Relaxed structures: P42/mnm GeO2(110) on I-42d CuInSe2(101)

2 cells of GeO2(110) on 1 of CuInSe2(101), with [001] along [010]; the film is strained by +4.3% and +0.6% in the plane and +0.0% along its normal. The learned potential PET-MAD placed the film on the substrate, for up to three pairs of terminations. DFT then relaxed up to 6 Å on each side of the interface, with the rest of the substrate held and the rest of the film rigid, and the same atoms of each slab alone.

The interface (10 Cu, 24 Ge, 10 In, 48 O and 20 Se atoms), relaxed in r2SCAN+rVV10:
112
Lattice="5.7861 0 0 2.893 6.4874 0 0 0 57.6" pbc="T T F"
Se 1.609 2.059 6.702
Cu 5.787 0.679 7.476
Cu 6.081 3.376 8.07
Se 7.09 5.729 8.25
In 2.775 1.387 8.894
Se 4.431 3.284 9.708
In 2.871 5.309 10.298
Se 1.455 0.802 11.1
Cu 5.786 2.654 11.592
Se 7.058 4.598 12.239
Cu 2.893 0.055 12.887
Se 4.34 1.922 13.378
In 2.893 3.944 14.181
Se 4.514 5.888 14.829
In 5.786 1.345 15.476
Se 7.233 3.368 16.28
Cu 5.786 5.234 16.771
Se 4.165 0.691 17.418
Cu 2.893 2.635 18.066
Se 4.34 4.502 18.556
In 5.786 0.037 19.36
Se 1.621 1.981 20.008
In 5.786 3.926 20.655
Se 7.233 5.948 21.459
Cu 2.893 1.327 21.95
Se 4.165 3.271 22.597
Cu 2.893 5.216 23.244
Se 1.446 0.595 23.735
In 5.786 2.617 24.539
Se 7.407 4.561 25.186
In 2.893 0.018 25.834
Se 4.325 2.055 26.621
Cu 2.822 3.87 27.175
Se 4.142 5.822 27.725
Cu 5.769 1.282 28.376
Se 1.443 3.116 29.002
In 5.863 5.244 29.61
Se 4.528 0.644 30.301
In 3.04 2.593 31.082
Se 4.083 5.005 31.512
O 1.771 1.994 32.857
O 4.518 2.074 32.954
Ge 6.022 1.998 33.989
O 6.067 4.001 34.029
Ge 4.55 5.189 34.012
O 6.031 6.426 34.002
O 3.076 6.466 34.019
Ge 3.132 1.949 34.143
O 3.051 4.014 34.149
Ge 7.453 5.245 34.284
O 1.652 1.937 35.295
O 4.578 1.973 35.342
O 4.563 5.231 35.994
O 7.441 5.26 36.076
O 3.101 0.741 37.232
O 6.006 0.728 37.247
Ge 1.655 1.98 37.217
Ge 4.559 1.986 37.219
O 3.1 3.235 37.214
O 6.006 3.238 37.224
Ge 3.124 5.23 37.243
Ge 5.984 5.234 37.249
O 4.553 5.228 38.426
O 7.446 5.228 38.426
O 1.66 1.982 39.14
O 4.553 1.982 39.14
Ge 3.107 1.983 40.338
Ge 6 1.983 40.338
O 3.107 3.987 40.337
O 6 3.987 40.337
Ge 4.553 5.227 40.338
Ge 7.446 5.227 40.338
O 3.107 6.467 40.34
O 6 6.467 40.34
O 1.66 1.985 41.536
O 4.553 1.985 41.536
O 4.553 5.226 42.25
O 7.446 5.226 42.25
O 3.107 0.744 43.447
O 6 0.744 43.447
Ge 1.66 1.983 43.448
Ge 4.553 1.983 43.448
Ge 3.107 5.227 43.448
Ge 6 5.227 43.448
O 3.107 3.224 43.45
O 6 3.224 43.45
O 4.553 5.228 44.646
O 7.446 5.228 44.646
O 1.66 1.982 45.36
O 4.553 1.982 45.36
Ge 3.107 1.981 46.511
Ge 6 1.981 46.511
O 0.214 0.001 46.554
O 3.107 0.001 46.554
O 3.107 3.963 46.552
O 6 3.963 46.552
Ge 4.553 5.226 46.605
Ge 7.446 5.226 46.605
O 1.659 1.982 47.739
O 4.553 1.982 47.739
O 4.554 5.224 48.481
O 7.447 5.224 48.481
Ge 1.659 1.981 49.553
Ge 4.552 1.981 49.553
O 3.106 0.799 49.816
O 5.999 0.799 49.816
O 3.105 3.162 49.821
O 5.998 3.162 49.821
Ge 3.104 5.224 49.825
Ge 5.997 5.224 49.825
O 4.55 5.228 50.898
O 7.443 5.228 50.898

The slab of I-42d CuInSe2(101) alone (10 Cu, 10 In and 20 Se atoms), relaxed in r2SCAN+rVV10:
40
Lattice="5.7861 0 0 2.893 6.4874 0 0 0 38.4" pbc="T T F"
Se 1.609 2.059 6.688
Cu 5.787 0.679 7.462
Cu 6.081 3.376 8.056
Se 7.09 5.729 8.236
In 2.775 1.387 8.88
Se 4.431 3.284 9.694
In 2.871 5.309 10.284
Se 1.455 0.802 11.086
Cu 5.786 2.654 11.578
Se 7.058 4.598 12.225
Cu 2.893 0.055 12.873
Se 4.34 1.922 13.364
In 2.893 3.944 14.167
Se 4.514 5.888 14.815
In 5.786 1.345 15.462
Se 7.233 3.368 16.266
Cu 5.786 5.234 16.757
Se 4.165 0.691 17.404
Cu 2.893 2.635 18.052
Se 4.34 4.502 18.543
In 5.786 0.037 19.346
Se 1.621 1.981 19.994
In 5.786 3.926 20.641
Se 7.233 5.948 21.445
Cu 2.893 1.327 21.936
Se 4.165 3.271 22.583
Cu 2.893 5.216 23.23
Se 1.446 0.595 23.721
In 5.786 2.617 24.525
Se 7.407 4.561 25.172
In 2.893 0.018 25.82
Se 4.325 2.041 26.611
Cu 2.91 3.933 27.152
Se 4.182 5.885 27.769
Cu 5.633 1.242 28.483
Se 7.096 3.183 28.804
In 5.807 5.302 29.768
In 3.32 2.802 30.33
Se 4.592 0.615 30.542
Se 4.283 4.649 31.712

The strained slab of P42/mnm GeO2(110) alone (24 Ge and 48 O atoms), relaxed in r2SCAN+rVV10:
72
Lattice="5.7861 0 0 2.893 6.4874 0 0 0 32" pbc="T T F"
O 1.654 1.979 6.995
O 4.547 1.977 6.995
Ge 3.1 1.978 8.06
Ge 5.993 1.978 8.06
O 3.099 4.038 8.088
O 5.993 4.038 8.088
O 3.099 6.405 8.088
O 5.993 6.406 8.088
Ge 4.546 5.222 8.341
Ge 7.439 5.222 8.341
O 1.655 1.979 9.411
O 4.548 1.976 9.411
O 4.547 5.222 10.155
O 7.44 5.222 10.155
O 3.101 0.718 11.341
O 5.994 0.717 11.34
Ge 1.655 1.98 11.281
Ge 4.548 1.979 11.281
O 3.102 3.242 11.34
O 5.994 3.242 11.34
Ge 3.101 5.223 11.38
Ge 5.994 5.223 11.38
O 4.548 5.226 12.533
O 7.441 5.226 12.533
O 1.654 1.98 13.247
O 4.547 1.98 13.247
Ge 3.101 1.981 14.445
Ge 5.994 1.981 14.445
O 3.101 3.985 14.444
O 5.994 3.985 14.444
Ge 4.548 5.225 14.445
Ge 7.441 5.225 14.445
O 3.101 6.465 14.447
O 5.994 6.465 14.447
O 1.655 1.983 15.643
O 4.548 1.983 15.643
O 4.547 5.224 16.357
O 7.44 5.224 16.357
O 3.101 0.742 17.554
O 5.994 0.742 17.554
Ge 1.655 1.981 17.555
Ge 4.548 1.981 17.555
O 3.101 3.222 17.557
O 5.994 3.222 17.557
Ge 3.101 5.225 17.555
Ge 5.994 5.225 17.555
O 4.548 5.226 18.753
O 7.441 5.226 18.753
O 1.654 1.98 19.467
O 4.547 1.98 19.467
Ge 3.101 1.979 20.618
Ge 5.994 1.979 20.618
O 3.101 3.961 20.659
O 5.994 3.961 20.659
Ge 4.547 5.223 20.712
Ge 7.44 5.223 20.712
O 3.101 6.486 20.661
O 5.994 6.486 20.661
O 1.654 1.98 21.846
O 4.547 1.98 21.846
O 4.548 5.221 22.588
O 7.441 5.221 22.588
Ge 1.653 1.979 23.66
Ge 4.546 1.979 23.66
O 3.1 0.797 23.923
O 5.993 0.797 23.923
O 3.099 3.16 23.928
O 5.992 3.16 23.928
Ge 3.098 5.222 23.932
Ge 5.991 5.222 23.932
O 4.544 5.226 25.005
O 7.437 5.226 25.005

The interface (10 Cu, 24 Ge, 10 In, 48 O and 20 Se atoms), relaxed in r2SCAN+rVV10:
112
Lattice="5.7861 0 0 2.893 6.4874 0 0 0 57.6" pbc="T T F"
Se 7.171 5.8 6.778
Se 4.601 3.359 7.946
In 3.33 1.174 8.154
In 2.916 5.156 8.72
Se 1.32 0.78 9.681
Cu 5.642 2.715 10.003
Se 7.078 4.567 10.716
Cu 2.911 0.029 11.345
Se 4.328 1.921 11.872
In 2.893 3.944 12.667
Se 4.514 5.888 13.314
In 5.786 1.345 13.962
Se 7.233 3.368 14.765
Cu 5.786 5.234 15.256
Se 4.165 0.691 15.904
Cu 2.893 2.635 16.551
Se 4.34 4.502 17.042
In 5.786 0.037 17.846
Se 1.621 1.981 18.493
In 5.786 3.926 19.14
Se 7.233 5.948 19.944
Cu 2.893 1.327 20.435
Se 4.165 3.271 21.082
Cu 2.893 5.216 21.73
Se 1.446 0.595 22.221
In 5.786 2.617 23.024
Se 7.407 4.561 23.672
In 2.893 0.018 24.319
Se 4.34 2.041 25.123
Cu 2.893 3.907 25.614
Se 4.165 5.852 26.261
Cu 5.716 1.251 26.962
Se 7.182 3.141 27.335
In 5.844 5.221 28.165
Se 4.541 0.649 29.004
In 2.868 2.604 29.41
Se 4.141 4.756 30.063
Cu 5.707 0.085 31.066
Se 1.402 2.042 31.476
Cu 5.735 3.83 31.457
O 5.244 5.464 32.839
O 8.117 5.54 32.802
O 3.765 1.049 33.94
O 3.756 3.459 33.907
Ge 2.263 2.248 33.989
Ge 3.766 5.492 33.97
Ge 6.661 5.536 33.984
O 0.797 1.017 34.096
O 6.598 3.482 34.073
Ge 5.175 2.26 34.213
O 5.185 5.524 35.249
O 8.083 5.473 35.231
O 2.297 2.267 35.935
O 5.158 2.272 36.005
Ge 5.174 5.512 37.137
Ge 8.068 5.503 37.137
O 0.831 0.28 37.159
O 3.732 0.269 37.157
Ge 3.713 2.267 37.187
Ge 6.634 2.267 37.173
O 3.727 4.261 37.163
O 6.622 4.252 37.16
O 2.28 2.266 38.355
O 5.173 2.266 38.355
O 5.173 5.507 39.069
O 8.066 5.507 39.069
O 0.833 1.025 40.266
O 3.726 1.025 40.266
Ge 2.28 2.264 40.267
Ge 5.173 2.264 40.267
O 3.727 3.505 40.269
O 6.62 3.505 40.269
Ge 3.727 5.508 40.267
Ge 6.62 5.508 40.267
O 5.173 5.51 41.465
O 8.066 5.51 41.465
O 2.28 2.264 42.179
O 5.173 2.264 42.179
O 0.834 0.261 43.379
O 3.727 0.261 43.379
Ge 3.727 2.265 43.377
Ge 6.62 2.265 43.377
O 3.726 4.269 43.376
O 6.619 4.269 43.376
Ge 5.173 5.508 43.377
Ge 8.066 5.508 43.377
O 2.28 2.266 44.575
O 5.173 2.266 44.575
O 5.173 5.507 45.289
O 8.066 5.507 45.289
Ge 3.726 5.506 46.44
Ge 6.619 5.506 46.44
O 0.833 1.001 46.481
O 3.727 1.001 46.481
Ge 2.28 2.263 46.534
Ge 5.173 2.263 46.534
O 3.726 3.526 46.483
O 6.619 3.526 46.483
O 5.172 5.507 47.668
O 8.065 5.507 47.668
O 2.281 2.261 48.41
O 5.174 2.261 48.41
Ge 5.171 5.506 49.481
Ge 8.065 5.506 49.481
O 3.726 4.324 49.745
O 6.619 4.324 49.745
O 0.832 0.2 49.75
O 3.725 0.2 49.75
Ge 3.723 2.262 49.754
Ge 6.616 2.262 49.754
O 2.277 2.266 50.827
O 5.17 2.266 50.827

The slab of I-42d CuInSe2(101) alone (10 Cu, 10 In and 20 Se atoms), relaxed in r2SCAN+rVV10:
40
Lattice="5.7861 0 0 2.893 6.4874 0 0 0 38.4" pbc="T T F"
Se 7.171 5.8 6.691
Se 4.601 3.359 7.86
In 3.33 1.174 8.067
In 2.916 5.156 8.634
Se 1.32 0.78 9.595
Cu 5.642 2.715 9.916
Se 7.078 4.567 10.629
Cu 2.911 0.029 11.258
Se 4.328 1.921 11.786
In 2.893 3.944 12.58
Se 4.514 5.888 13.228
In 5.786 1.345 13.875
Se 7.233 3.368 14.679
Cu 5.786 5.234 15.17
Se 4.165 0.691 15.817
Cu 2.893 2.635 16.465
Se 4.34 4.502 16.956
In 5.786 0.037 17.759
Se 1.621 1.981 18.407
In 5.786 3.926 19.054
Se 7.233 5.948 19.858
Cu 2.893 1.327 20.349
Se 4.165 3.271 20.996
Cu 2.893 5.216 21.643
Se 1.446 0.595 22.134
In 5.786 2.617 22.938
Se 7.407 4.561 23.585
In 2.893 0.018 24.233
Se 4.34 2.041 25.037
Cu 2.893 3.907 25.527
Se 4.165 5.852 26.175
Cu 5.793 1.313 26.814
Se 1.46 3.161 27.313
In 5.769 5.147 28.113
Se 4.435 0.69 28.707
In 2.777 2.586 29.519
Se 4.218 4.711 30.182
Cu 0.298 0.58 30.327
Cu 5.794 3.272 30.973
Se 1.612 1.876 31.704
